Relaxed structures: Cu6Sn5 with Ag on 3 of 12 Cu sites

The cell and atoms relaxed within their starting symmetry. The learned potential PET-MAD chose the sites of any additives.

The crystal (Ag3Cu9Sn10), relaxed in r2SCAN:
{"group": "P-1", "cell": {"a": 6.704, "b": 6.789, "c": 10.081, "alpha": 82.9, "beta": 82.37, "gamma": 66.15}, "sites": [["Ag", "1a", 0, 0, 0], ["Ag", "2i", 0.1963, 0.2052, 0.1139], ["Cu", "1b", 0, 0, 0.5], ["Cu", "2i", 0.1627, 0.8343, 0.2598], ["Cu", "2i", 0.1952, 0.1947, 0.6021], ["Cu", "2i", 0.3823, 0.4222, 0.2151], ["Cu", "2i", 0.427, 0.3726, 0.6961], ["Sn", "2i", 0.0662, 0.3611, 0.8427], ["Sn", "2i", 0.2049, 0.8066, 0.7325], ["Sn", "2i", 0.2234, 0.5565, 0.4734], ["Sn", "2i", 0.3776, 0.0504, 0.3631], ["Sn", "2i", 0.4532, 0.7356, 0.0405]]}
